Relaxed structures from a DFT study of Si at the coincidence interface of Rh(111) with β-Si3N4(0001)

They can include metastable forms and reference structures, such as a clean host or a free molecule. Learned potentials proposed many of the starting structures, and made any amorphous part.

A slab (N96Rh124Si73), relaxed in r2SCAN with the first 67 atoms held:
293
Lattice="13.4368 0 0 -6.7184 11.6366 0 0 0 34" pbc="T T F"
N 11.208 1.063 15.329
N 2.041 1.396 15.323
N 6.912 1.42 15.329
N 4.489 4.951 15.323
N 0.187 5.293 15.323
N 8.804 5.268 15.328
N -2.246 8.872 15.328
N 6.876 9.137 15.328
N 2.033 9.157 15.329
Si 5.164 1.599 15.392
Si -1.199 2.487 15.392
Si 9.484 3.669 15.429
Si -1.53 5.523 15.445
Si 5.546 6.323 15.445
Si 2.751 7.554 15.392
Si 5.152 9.348 15.429
Si -1.201 10.26 15.429
Si -4.018 11.432 15.445
N -2.229 3.907 15.501
N 4.496 7.736 15.501
N -2.269 11.634 15.501
N 2.239 3.88 16.629
N 8.957 0.001 16.717
Si 1.521 2.249 16.732
N -0.155 2.424 16.71
N 4.697 2.535 16.71
Si 4.01 4.074 16.732
Si 1.185 5.317 16.732
N 2.175 6.682 16.71
N -4.48 7.759 16.713
Si 10.708 0.245 16.761
Si 7.87 1.396 16.761
N 9.006 2.753 16.848
Si 8.342 6.039 16.802
N 6.59 6.101 16.846
N -1.86 6.539 16.846
Si -2.683 8.087 16.802
Si 7.775 9.151 16.802
Si 1.574 9.999 16.761
N 4.597 10.22 16.848
N -0.169 10.304 16.848
N -4.733 10.638 16.846
Rh 6.217 4.757 18.527
Rh -0.51 6.887 18.527
Rh -5.709 11.633 18.527
Rh 10.272 2.327 18.563
Rh 8.904 4.658 18.646
Rh -1.767 9.263 18.646
Rh 3.595 9.336 18.563
Rh 6.298 9.356 18.646
Rh -0.433 11.614 18.563
Rh -0.466 2.344 18.696
Rh 4.921 2.306 18.696
Rh 2.261 6.99 18.696
Rh 3.647 0.03 18.823
Rh 8.957 0.001 18.842
Rh 11.728 0.05 18.779
Rh 7.529 2.376 18.779
Rh -1.799 4.586 18.823
Rh -3.114 6.835 18.813
Rh 4.869 7.025 18.823
Rh 7.474 7.038 18.813
Rh 0.896 9.214 18.779
Rh -4.362 9.404 18.813
Rh 2.267 2.317 18.878
Rh 0.871 4.637 18.878
Rh 3.578 4.686 18.878
N 4.479 -0.001 6.502
N -2.242 3.881 6.502
N 4.48 7.76 6.502
N 11.189 1.039 6.701
N 2.023 1.425 6.703
N 6.942 1.415 6.701
N 4.473 4.921 6.703
N 0.22 5.295 6.703
N 8.74 5.308 6.708
N -2.248 8.796 6.708
N 2.022 9.186 6.701
N 6.943 9.172 6.708
Si 5.361 1.446 6.944
Si 12.007 2.394 6.944
Si 2.786 7.801 6.944
Si 2.787 0.04 6.952
Si 9.504 3.922 6.95
Si -1.36 5.325 6.952
Si 5.29 6.274 6.952
Si 5.361 9.204 6.95
Si -1.43 10.15 6.95
N 8.957 0.001 8.095
Si 10.698 0.184 8.064
Si 7.929 1.417 8.064
Si 1.528 2.28 8.065
N 2.239 3.88 8.096
Si 3.98 4.064 8.065
Si 1.209 5.296 8.065
Si 8.245 6.16 8.071
N -4.479 7.759 8.103
Si -2.739 7.942 8.071
Si 7.929 9.175 8.071
Si 1.527 10.039 8.064
N 4.666 2.42 8.159
N -0.239 2.508 8.159
N 9.008 2.833 8.166
N -2.054 6.299 8.169
N 6.48 6.388 8.169
N 2.29 6.712 8.159
N 4.666 10.178 8.166
N -0.239 10.266 8.166
N -4.428 10.59 8.169
N 4.478 0.001 9.572
N 11.226 0.994 9.583
N 1.966 1.417 9.584
N 6.963 1.469 9.583
Si 5.214 1.614 9.627
Si -1.211 2.437 9.627
Si 9.432 3.711 9.637
N -2.241 3.88 9.572
N 4.508 4.875 9.585
N 0.243 5.348 9.584
N 8.683 5.297 9.59
Si -1.506 5.494 9.64
Si 5.509 6.316 9.64
Si 2.714 7.59 9.627
N 4.479 7.759 9.572
N -2.211 8.752 9.59
N 1.964 9.177 9.583
N 6.962 9.227 9.59
Si 5.214 9.372 9.637
Si -1.211 10.194 9.637
Si -4.005 11.467 9.64
N 8.957 0.001 11.034
Si 10.702 0.186 11.025
Si 7.925 1.42 11.025
Si 1.527 2.274 11.025
N 2.239 3.88 11.037
Si 3.985 4.066 11.025
Si 1.204 5.299 11.025
Si 8.246 6.154 11.033
N -4.48 7.759 11.044
Si -2.735 7.946 11.033
Si 7.923 9.177 11.033
Si 1.526 10.034 11.025
N -0.227 2.454 11.051
N 4.707 2.458 11.051
N 8.956 2.85 11.064
N -2.013 6.338 11.068
N 6.493 6.333 11.068
N 2.237 6.728 11.051
N -0.227 10.213 11.064
N 4.706 10.214 11.064
N -4.483 10.606 11.068
N 4.475 -0.001 12.518
N 11.214 1.024 12.472
N 1.995 1.408 12.473
N 6.943 1.444 12.472
Si 5.189 1.607 12.495
Si -1.205 2.461 12.495
Si 9.451 3.693 12.513
N -2.24 3.884 12.518
N 4.502 4.904 12.473
N 0.22 5.327 12.473
N 8.719 5.291 12.48
Si -1.53 5.494 12.521
Si 5.521 6.337 12.521
Si 2.732 7.572 12.495
N 4.481 7.757 12.518
N -2.224 8.787 12.48
N 1.996 9.172 12.472
N 6.939 9.199 12.48
Si 5.189 9.364 12.513
Si -1.205 10.22 12.513
Si -3.993 11.446 12.521
N 8.957 0.001 13.94
Si 10.706 0.185 13.911
Si 7.924 1.424 13.911
Si 1.523 2.269 13.908
N -0.227 2.453 13.924
N 4.707 2.458 13.924
N 2.239 3.88 13.927
Si 3.992 4.066 13.908
Si 1.202 5.305 13.908
Si 8.258 6.146 13.924
N 2.236 6.729 13.924
N -4.48 7.759 13.948
Si -2.733 7.96 13.924
Si 7.91 9.171 13.924
Si 1.524 10.032 13.911
N 8.962 2.843 13.956
N 6.509 6.32 13.964
N -2.009 6.358 13.964
N -0.225 10.221 13.956
N 4.698 10.213 13.956
N -4.502 10.6 13.964
Rh 6.279 1.529 20.849
Rh 11.624 1.548 20.848
Rh 2.25 8.549 20.849
Rh 0.889 1.524 20.92
Rh 4.949 3.884 20.919
Rh 0.877 6.219 20.919
Rh 8.921 6.185 20.913
Rh -3.103 8.508 20.912
Rh 4.915 8.556 20.95
Rh 7.616 8.569 20.912
Rh 3.631 1.541 20.978
Rh 8.954 1.549 20.964
Rh -0.48 3.837 20.977
Rh 10.285 3.85 20.953
Rh 2.238 3.873 21.031
Rh 7.599 3.888 20.966
Rh -1.786 6.183 20.962
Rh 3.563 6.249 20.978
Rh 6.249 6.204 20.962
Rh -0.453 8.51 20.966
Rh -4.467 10.873 20.961
Rh -1.765 10.854 20.954
Rh 0.894 10.853 20.964
Rh 3.586 10.859 20.967
Rh 6.289 10.862 20.968
Rh -0.443 0.771 23.136
Rh 2.244 0.773 23.143
Rh 4.945 0.771 23.142
Rh 6.266 3.101 23.135
Rh 8.947 3.102 23.144
Rh 11.636 3.079 23.144
Rh -0.449 5.419 23.143
Rh 4.92 5.427 23.143
Rh 10.289 5.412 23.13
Rh 0.891 7.748 23.135
Rh 3.572 7.769 23.142
Rh 6.265 7.768 23.128
Rh 8.957 7.751 23.093
Rh -3.121 10.074 23.131
Rh -0.45 10.067 23.143
Rh 4.938 10.085 23.145
Rh 7.631 0.765 23.155
Rh 10.288 0.756 23.155
Rh 0.884 3.097 23.164
Rh 3.587 3.089 23.165
Rh 2.244 5.436 23.163
Rh 7.595 5.431 23.152
Rh -1.789 7.733 23.153
Rh -5.808 10.091 23.154
Rh 2.233 10.097 23.158
Rh -0.458 2.315 25.305
Rh 2.24 2.323 25.335
Rh 4.933 2.312 25.304
Rh 7.62 2.295 25.324
Rh 10.282 2.297 25.306
Rh 0.896 4.645 25.333
Rh 3.577 4.648 25.332
Rh 8.954 4.645 25.321
Rh -1.792 4.653 25.321
Rh 6.262 4.652 25.322
Rh -3.145 6.972 25.299
Rh -0.45 6.966 25.321
Rh 2.241 6.985 25.304
Rh 4.931 6.971 25.32
Rh 7.615 6.985 25.297
Rh -4.473 9.296 25.3
Rh -1.79 9.301 25.323
Rh 0.909 9.322 25.324
Rh 3.574 9.329 25.306
Rh 6.271 9.305 25.323
Rh -5.816 11.634 25.321
Rh -3.143 11.627 25.321
Rh -0.423 11.625 25.304
Si 2.239 11.63 25.328
Rh 4.902 11.634 25.322
Rh 8.956 1.512 27.423
Rh 0.925 10.873 27.421
Rh 3.553 10.875 27.422
Rh 0.891 1.547 27.471
Rh 3.589 1.543 27.475
Rh 6.263 1.545 27.473
Rh 11.647 1.552 27.472
Rh -0.456 3.87 27.474
Rh 2.238 3.874 27.489
Rh 4.927 3.871 27.469
Rh 7.607 3.875 27.47
Rh 10.302 3.874 27.468
Rh -1.793 6.204 27.464
Rh 0.896 6.205 27.468
Rh 3.584 6.208 27.473
Rh 6.274 6.2 27.465
Rh 8.956 6.199 27.459
Rh -3.135 8.53 27.46
Rh -0.447 8.523 27.472
Rh 2.242 8.526 27.47
Rh 4.925 8.527 27.469
Rh 7.612 8.53 27.461
Rh -4.484 10.854 27.467
Rh -1.794 10.859 27.467
Rh 6.273 10.862 27.469

A slab (N96Rh124Si73), relaxed in r2SCAN with the first 67 atoms held:
293
Lattice="13.4368 0 0 -6.7184 11.6366 0 0 0 34" pbc="T T F"
N 11.208 1.063 15.329
N 2.041 1.396 15.323
N 6.912 1.42 15.329
N 4.489 4.951 15.323
N 0.187 5.293 15.323
N 8.804 5.268 15.328
N -2.246 8.872 15.328
N 6.876 9.137 15.328
N 2.033 9.157 15.329
Si 5.164 1.599 15.392
Si -1.199 2.487 15.392
Si 9.484 3.669 15.429
Si -1.53 5.523 15.445
Si 5.546 6.323 15.445
Si 2.751 7.554 15.392
Si 5.152 9.348 15.429
Si -1.201 10.26 15.429
Si -4.018 11.432 15.445
N -2.229 3.907 15.501
N 4.496 7.736 15.501
N -2.269 11.634 15.501
N 2.239 3.88 16.629
N 8.957 0.001 16.717
Si 1.521 2.249 16.732
N -0.155 2.424 16.71
N 4.697 2.535 16.71
Si 4.01 4.074 16.732
Si 1.185 5.317 16.732
N 2.175 6.682 16.71
N -4.48 7.759 16.713
Si 10.708 0.245 16.761
Si 7.87 1.396 16.761
N 9.006 2.753 16.848
Si 8.342 6.039 16.802
N 6.59 6.101 16.846
N -1.86 6.539 16.846
Si -2.683 8.087 16.802
Si 7.775 9.151 16.802
Si 1.574 9.999 16.761
N 4.597 10.22 16.848
N -0.169 10.304 16.848
N -4.733 10.638 16.846
Rh 6.217 4.757 18.527
Rh -0.51 6.887 18.527
Rh -5.709 11.633 18.527
Rh 10.272 2.327 18.563
Rh 8.904 4.658 18.646
Rh -1.767 9.263 18.646
Rh 3.595 9.336 18.563
Rh 6.298 9.356 18.646
Rh -0.433 11.614 18.563
Rh -0.466 2.344 18.696
Rh 4.921 2.306 18.696
Rh 2.261 6.99 18.696
Rh 3.647 0.03 18.823
Rh 8.957 0.001 18.842
Rh 11.728 0.05 18.779
Rh 7.529 2.376 18.779
Rh -1.799 4.586 18.823
Rh -3.114 6.835 18.813
Rh 4.869 7.025 18.823
Rh 7.474 7.038 18.813
Rh 0.896 9.214 18.779
Rh -4.362 9.404 18.813
Rh 2.267 2.317 18.878
Rh 0.871 4.637 18.878
Rh 3.578 4.686 18.878
N 4.478 -0.001 6.501
N -2.242 3.881 6.501
N 4.48 7.76 6.501
N 11.189 1.04 6.701
N 2.023 1.425 6.703
N 6.942 1.415 6.701
N 4.473 4.921 6.703
N 0.22 5.295 6.703
N 8.74 5.308 6.707
N -2.248 8.797 6.707
N 2.022 9.186 6.701
N 6.943 9.173 6.708
Si 5.361 1.446 6.943
Si 12.007 2.394 6.943
Si 2.786 7.801 6.943
Si 2.787 0.04 6.951
Si 9.504 3.922 6.95
Si -1.36 5.325 6.951
Si 5.29 6.274 6.951
Si 5.361 9.204 6.95
Si -1.43 10.15 6.95
N 8.957 0.001 8.094
Si 10.698 0.184 8.064
Si 7.929 1.417 8.064
Si 1.528 2.28 8.064
N 2.239 3.88 8.095
Si 3.98 4.064 8.064
Si 1.209 5.296 8.064
Si 8.245 6.16 8.071
N -4.48 7.759 8.103
Si -2.739 7.942 8.071
Si 7.929 9.175 8.071
Si 1.527 10.039 8.064
N 4.666 2.42 8.159
N -0.239 2.508 8.159
N 9.008 2.833 8.166
N -2.054 6.299 8.169
N 6.48 6.388 8.169
N 2.29 6.712 8.159
N 4.666 10.178 8.166
N -0.239 10.266 8.166
N -4.428 10.59 8.169
N 4.478 0.001 9.572
N 11.226 0.994 9.583
N 1.965 1.417 9.584
N 6.963 1.469 9.583
Si 5.214 1.614 9.627
Si -1.211 2.436 9.627
Si 9.432 3.711 9.636
N -2.241 3.88 9.572
N 4.508 4.874 9.584
N 0.243 5.348 9.584
N 8.683 5.297 9.59
Si -1.506 5.494 9.639
Si 5.509 6.316 9.639
Si 2.714 7.59 9.627
N 4.479 7.759 9.572
N -2.211 8.752 9.59
N 1.964 9.177 9.583
N 6.962 9.227 9.59
Si 5.214 9.372 9.636
Si -1.211 10.194 9.636
Si -4.005 11.467 9.639
N 8.957 0.001 11.034
Si 10.702 0.186 11.024
Si 7.925 1.42 11.024
Si 1.527 2.274 11.025
N 2.239 3.88 11.037
Si 3.985 4.066 11.025
Si 1.204 5.299 11.025
Si 8.246 6.154 11.033
N -4.48 7.759 11.044
Si -2.735 7.946 11.033
Si 7.923 9.177 11.033
Si 1.526 10.034 11.024
N -0.227 2.454 11.05
N 4.706 2.458 11.05
N 8.956 2.849 11.063
N -2.012 6.338 11.067
N 6.493 6.333 11.067
N 2.237 6.728 11.05
N -0.227 10.213 11.064
N 4.706 10.214 11.063
N -4.483 10.606 11.067
N 4.475 -0.001 12.518
N 11.214 1.024 12.472
N 1.995 1.408 12.472
N 6.943 1.444 12.472
Si 5.189 1.607 12.495
Si -1.205 2.461 12.495
Si 9.451 3.693 12.513
N -2.24 3.884 12.518
N 4.502 4.904 12.472
N 0.22 5.327 12.472
N 8.719 5.291 12.48
Si -1.53 5.494 12.52
Si 5.521 6.337 12.52
Si 2.732 7.572 12.495
N 4.481 7.757 12.518
N -2.224 8.787 12.48
N 1.996 9.172 12.472
N 6.939 9.199 12.48
Si 5.189 9.364 12.513
Si -1.205 10.22 12.513
Si -3.993 11.446 12.521
N 8.957 0.001 13.94
Si 10.706 0.185 13.911
Si 7.924 1.424 13.911
Si 1.523 2.269 13.908
N -0.227 2.453 13.924
N 4.707 2.458 13.924
N 2.239 3.88 13.927
Si 3.992 4.066 13.908
Si 1.202 5.305 13.908
Si 8.258 6.146 13.924
N 2.236 6.729 13.924
N -4.48 7.759 13.947
Si -2.733 7.96 13.924
Si 7.91 9.171 13.924
Si 1.524 10.032 13.911
N 8.962 2.843 13.956
N 6.508 6.32 13.964
N -2.009 6.358 13.964
N -0.225 10.221 13.956
N 4.697 10.213 13.956
N -4.502 10.599 13.964
Rh 11.62 1.546 20.848
Rh 2.249 8.556 20.849
Rh 0.895 1.527 20.924
Rh 6.282 1.529 20.85
Rh 4.954 3.887 20.917
Rh 10.284 3.853 20.95
Rh 0.878 6.215 20.922
Rh 8.921 6.186 20.913
Rh -3.105 8.509 20.909
Rh 4.915 8.555 20.947
Rh 7.616 8.569 20.91
Rh 3.624 1.547 20.983
Rh 8.952 1.557 20.955
Rh -0.482 3.837 20.977
Rh 2.241 3.869 21.038
Rh 7.598 3.892 20.962
Rh -1.785 6.185 20.961
Rh 3.564 6.247 20.981
Rh 6.249 6.206 20.963
Rh -0.454 8.509 20.962
Rh -4.466 10.871 20.959
Rh -1.768 10.859 20.952
Rh 0.888 10.851 20.956
Rh 3.592 10.858 20.959
Rh 6.292 10.865 20.965
Rh -0.442 0.773 23.127
Rh 4.942 0.774 23.135
Rh 7.615 0.777 23.127
Rh 10.303 0.768 23.125
Rh 6.263 3.106 23.134
Rh 8.945 3.106 23.138
Rh 11.635 3.085 23.142
Rh -0.45 5.418 23.148
Rh 4.92 5.425 23.15
Rh 7.593 5.435 23.149
Rh 10.29 5.417 23.128
Rh -1.791 7.735 23.148
Rh 0.889 7.745 23.132
Rh 3.573 7.766 23.139
Rh 6.267 7.769 23.126
Rh 8.956 7.756 23.089
Rh -3.123 10.074 23.13
Rh -0.452 10.069 23.142
Rh 2.233 10.08 23.128
Rh 4.939 10.088 23.144
Rh 2.241 0.782 23.165
Rh 0.899 3.09 23.19
Rh 3.562 3.08 23.203
Rh 2.243 5.434 23.163
Rh -5.807 10.091 23.152
Rh 0.901 0.022 25.313
Rh 3.581 0.01 25.314
Rh 11.642 0.003 25.323
Rh -0.447 2.32 25.304
Rh 4.924 2.316 25.309
Rh 7.625 2.319 25.319
Rh 10.281 2.321 25.299
Rh -1.801 4.645 25.316
Rh 0.902 4.627 25.333
Rh 3.571 4.635 25.336
Rh 6.269 4.644 25.315
Rh 8.953 4.653 25.315
Rh -3.147 6.974 25.294
Rh -0.45 6.987 25.32
Rh 2.241 6.986 25.311
Rh 4.932 6.997 25.321
Rh 7.617 6.987 25.292
Rh -4.472 9.3 25.291
Rh -1.785 9.293 25.316
Rh 0.9 9.306 25.322
Rh 3.582 9.312 25.303
Rh 6.266 9.298 25.317
Rh -0.443 11.632 25.301
Rh 2.239 11.63 25.31
Si 2.25 2.333 25.386
Rh 0.919 1.569 27.417
Rh 3.556 1.567 27.419
Rh 2.237 3.848 27.444
Rh 6.273 1.549 27.461
Rh 8.954 1.543 27.474
Rh 11.637 1.556 27.461
Rh -0.464 3.879 27.48
Rh 4.934 3.881 27.476
Rh 7.609 3.88 27.473
Rh 10.301 3.88 27.471
Rh -1.791 6.205 27.454
Rh 0.892 6.207 27.463
Rh 3.589 6.213 27.47
Rh 6.271 6.202 27.454
Rh 8.956 6.209 27.457
Rh -3.14 8.533 27.455
Rh -0.448 8.53 27.48
Rh 2.241 8.53 27.468
Rh 4.925 8.535 27.477
Rh 7.617 8.534 27.456
Rh -4.484 10.858 27.453
Rh -1.794 10.857 27.462
Rh 0.894 10.862 27.468
Rh 3.585 10.867 27.468
Rh 6.272 10.861 27.467

A slab (N96Rh125Si73), relaxed in r2SCAN with the first 67 atoms held:
294
Lattice="13.4368 0 0 -6.7184 11.6366 0 0 0 34" pbc="T T F"
N 11.208 1.063 15.329
N 2.041 1.396 15.323
N 6.912 1.42 15.329
N 4.489 4.951 15.323
N 0.187 5.293 15.323
N 8.804 5.268 15.328
N -2.246 8.872 15.328
N 6.876 9.137 15.328
N 2.033 9.157 15.329
Si 5.164 1.599 15.392
Si -1.199 2.487 15.392
Si 9.484 3.669 15.429
Si -1.53 5.523 15.445
Si 5.546 6.323 15.445
Si 2.751 7.554 15.392
Si 5.152 9.348 15.429
Si -1.201 10.26 15.429
Si -4.018 11.432 15.445
N -2.229 3.907 15.501
N 4.496 7.736 15.501
N -2.269 11.634 15.501
N 2.239 3.88 16.629
N 8.957 0.001 16.717
Si 1.521 2.249 16.732
N -0.155 2.424 16.71
N 4.697 2.535 16.71
Si 4.01 4.074 16.732
Si 1.185 5.317 16.732
N 2.175 6.682 16.71
N -4.48 7.759 16.713
Si 10.708 0.245 16.761
Si 7.87 1.396 16.761
N 9.006 2.753 16.848
Si 8.342 6.039 16.802
N 6.59 6.101 16.846
N -1.86 6.539 16.846
Si -2.683 8.087 16.802
Si 7.775 9.151 16.802
Si 1.574 9.999 16.761
N 4.597 10.22 16.848
N -0.169 10.304 16.848
N -4.733 10.638 16.846
Rh 6.217 4.757 18.527
Rh -0.51 6.887 18.527
Rh -5.709 11.633 18.527
Rh 10.272 2.327 18.563
Rh 8.904 4.658 18.646
Rh -1.767 9.263 18.646
Rh 3.595 9.336 18.563
Rh 6.298 9.356 18.646
Rh -0.433 11.614 18.563
Rh -0.466 2.344 18.696
Rh 4.921 2.306 18.696
Rh 2.261 6.99 18.696
Rh 3.647 0.03 18.823
Rh 8.957 0.001 18.842
Rh 11.728 0.05 18.779
Rh 7.529 2.376 18.779
Rh -1.799 4.586 18.823
Rh -3.114 6.835 18.813
Rh 4.869 7.025 18.823
Rh 7.474 7.038 18.813
Rh 0.896 9.214 18.779
Rh -4.362 9.404 18.813
Rh 2.267 2.317 18.878
Rh 0.871 4.637 18.878
Rh 3.578 4.686 18.878
Si -1.34 7.97 5.611
N -2.219 3.988 6.483
N 4.483 7.752 6.501
N -2.228 11.575 6.488
N 11.193 1.134 6.728
N 2.05 1.399 6.723
N 6.936 1.368 6.692
N 4.469 4.908 6.686
N 8.717 5.327 6.7
N 0.239 5.376 6.725
N 2.038 9.17 6.708
N 6.939 9.176 6.708
Si -1.221 10.113 6.715
Si -1.375 5.579 6.761
Si 5.352 1.399 6.935
Si 9.537 3.967 6.939
Si 5.282 6.261 6.945
N -2.245 8.733 6.859
Si 2.819 0.017 6.972
Si -1.431 2.502 6.953
Si 2.794 7.781 6.958
Si 5.355 9.2 6.954
Si 7.938 1.424 8.046
N 8.97 0.008 8.083
Si 10.71 0.219 8.056
Si 1.534 2.273 8.067
N 4.675 2.407 8.141
N 9.005 2.857 8.141
N 2.247 3.871 8.091
Si 3.985 4.051 8.052
Si 1.211 5.288 8.077
Si 8.208 6.138 8.077
N 8.896 7.748 8.138
Si 7.899 9.185 8.087
Si 1.544 10.039 8.066
N -0.229 10.207 8.134
N -0.223 2.541 8.163
N -2.067 6.326 8.194
N 6.457 6.38 8.171
N 2.307 6.701 8.179
Si -2.836 7.893 8.241
N 4.67 10.196 8.157
N -4.406 10.556 8.177
N 4.485 0.004 9.557
N 11.233 1 9.587
N 1.964 1.407 9.588
N 6.971 1.47 9.57
Si 5.222 1.615 9.616
Si -1.205 2.443 9.624
Si 9.43 3.706 9.627
N 11.191 3.876 9.57
N 4.509 4.868 9.578
N 0.244 5.342 9.589
N 8.671 5.292 9.591
Si -1.503 5.483 9.617
Si 5.497 6.316 9.642
Si 2.717 7.59 9.636
N 4.479 7.767 9.576
N -2.244 8.774 9.629
N 1.977 9.181 9.586
N 6.951 9.242 9.601
Si 5.202 9.384 9.637
Si -1.208 10.199 9.595
Si -3.995 11.461 9.643
N 8.956 0.003 11.031
Si 10.701 0.191 11.024
Si 7.926 1.421 11.018
Si 1.526 2.27 11.026
N 4.711 2.456 11.042
N 2.239 3.876 11.036
Si 3.985 4.063 11.021
Si 1.203 5.297 11.027
Si 8.24 6.15 11.035
Si 7.921 9.179 11.039
Si 1.524 10.036 11.022
N -0.233 10.208 11.042
N -0.225 2.454 11.053
N 8.955 2.849 11.058
N -2.008 6.335 11.063
N 6.488 6.335 11.066
N 2.237 6.727 11.056
N 8.955 7.756 11.053
Si -2.734 7.94 11.07
N 4.7 10.219 11.067
N -4.479 10.603 11.071
N 4.476 -0.001 12.512
N 11.212 1.026 12.473
N 1.996 1.407 12.474
N 6.944 1.443 12.467
Si 5.19 1.607 12.49
Si -1.204 2.461 12.495
Si 9.451 3.691 12.509
N -2.241 3.882 12.518
N 4.501 4.903 12.469
N 0.221 5.325 12.475
N 8.717 5.289 12.479
Si -1.529 5.491 12.517
Si 5.518 6.338 12.521
Si 2.729 7.573 12.497
N 4.479 7.758 12.519
N -2.219 8.787 12.495
N 1.992 9.173 12.471
N 6.937 9.2 12.483
Si 5.186 9.366 12.514
Si -1.202 10.222 12.502
Si -3.991 11.446 12.522
N 8.957 0.002 13.94
Si 10.705 0.186 13.911
Si 7.923 1.424 13.908
Si 1.523 2.269 13.908
N -0.227 2.453 13.925
N 4.708 2.457 13.921
N 2.24 3.88 13.927
Si 3.992 4.065 13.907
Si 1.202 5.305 13.909
Si 8.257 6.144 13.924
N 2.235 6.729 13.926
N -4.48 7.758 13.949
Si -2.733 7.957 13.933
Si 7.91 9.171 13.926
Si 1.522 10.033 13.91
N 8.961 2.843 13.955
N 6.508 6.32 13.963
N -2.009 6.356 13.964
N -0.225 10.224 13.952
N 4.697 10.213 13.957
N -4.501 10.599 13.965
Rh 11.618 1.545 20.849
Rh 2.249 8.556 20.85
Rh 0.89 1.525 20.923
Rh 6.286 1.527 20.851
Rh 4.948 3.885 20.922
Rh 0.877 6.218 20.921
Rh 8.922 6.186 20.914
Rh -3.104 8.508 20.913
Rh 4.916 8.555 20.949
Rh 7.617 8.569 20.913
Rh 3.631 1.54 20.979
Rh 8.952 1.556 20.959
Rh -0.479 3.837 20.98
Rh 2.239 3.873 21.032
Rh 7.598 3.891 20.964
Rh 10.287 3.853 20.952
Rh -1.786 6.184 20.963
Rh 3.565 6.249 20.979
Rh 6.25 6.205 20.964
Rh -0.454 8.508 20.965
Rh 0.889 10.849 20.958
Rh -4.467 10.873 20.963
Rh -1.767 10.855 20.953
Rh 3.593 10.857 20.961
Rh 6.292 10.863 20.966
Rh -0.441 0.772 23.134
Rh 2.244 0.774 23.149
Rh 4.942 0.772 23.141
Rh 7.616 0.775 23.129
Rh 10.303 0.767 23.128
Rh 6.266 3.105 23.134
Rh 8.947 3.105 23.144
Rh 11.637 3.083 23.144
Rh -0.449 5.42 23.149
Rh 4.921 5.428 23.149
Rh 10.289 5.417 23.131
Rh 0.89 7.747 23.134
Rh 3.574 7.767 23.141
Rh 6.268 7.768 23.129
Rh 8.957 7.753 23.093
Rh -3.122 10.074 23.132
Rh -0.45 10.068 23.145
Rh 2.234 10.079 23.13
Rh 4.938 10.087 23.146
Rh 0.886 3.1 23.167
Rh 3.585 3.091 23.167
Rh 2.244 5.434 23.165
Rh 7.595 5.435 23.152
Rh -1.79 7.734 23.153
Rh -5.806 10.091 23.155
Rh 11.642 -0.001 25.324
Rh -0.458 2.319 25.312
Rh 2.241 2.321 25.339
Rh 4.934 2.316 25.312
Rh 7.611 2.317 25.324
Rh 10.294 2.319 25.305
Rh -1.798 4.644 25.324
Rh 0.894 4.647 25.339
Rh 6.268 4.644 25.323
Rh 8.954 4.649 25.319
Rh 3.58 4.651 25.337
Rh -3.144 6.973 25.299
Rh -0.443 6.977 25.324
Rh 2.241 6.987 25.311
Rh 4.925 6.984 25.324
Rh 7.614 6.987 25.298
Rh -4.472 9.299 25.301
Rh -1.789 9.3 25.321
Rh 0.9 9.305 25.324
Rh 3.584 9.311 25.305
Rh 6.272 9.306 25.321
Rh -5.828 11.635 25.324
Rh -3.129 11.628 25.325
Rh -0.443 11.629 25.305
Rh 2.239 11.63 25.312
Rh 0.895 1.548 27.476
Rh 3.587 1.545 27.48
Rh 6.271 1.544 27.472
Rh 8.955 1.546 27.471
Rh 11.64 1.552 27.472
Rh -0.455 3.874 27.481
Rh 2.239 3.877 27.493
Rh 4.927 3.876 27.476
Rh 7.612 3.878 27.478
Rh 10.299 3.878 27.476
Rh -1.791 6.206 27.461
Rh 0.896 6.206 27.474
Rh 3.584 6.209 27.48
Rh 6.272 6.203 27.461
Rh 8.956 6.207 27.461
Rh -3.138 8.529 27.462
Rh -0.449 8.529 27.479
Rh 2.243 8.534 27.471
Rh 4.927 8.533 27.476
Rh 7.617 8.529 27.463
Rh -4.482 10.859 27.462
Rh -1.791 10.857 27.476
Rh 0.899 10.859 27.471
Rh 3.581 10.863 27.472
Rh 6.271 10.86 27.478
